Relaxed structures: CuRhSnSe4

In CuRhSnSe4, every Rh atom was replaced by Co, Ni or Ir. Each began in the structure of CuRhSnSe4, and the atoms and the lattice relaxed within its symmetry.

CuNiSnSe4 (Imma), relaxed in r2SCAN (VASP):
{"group": "Imma", "cell": {"a": 7.475, "b": 7.571, "c": 10.452}, "sites": [["Cu", "4e", 0, 0.25, 0.3645], ["Ni", "4d", 0.25, 0.25, 0.75], ["Se", "8h", 0, 0.0275, 0.7458], ["Se", "8i", 0.2453, 0.25, 0.5168], ["Sn", "4a", 0, 0, 0]]}
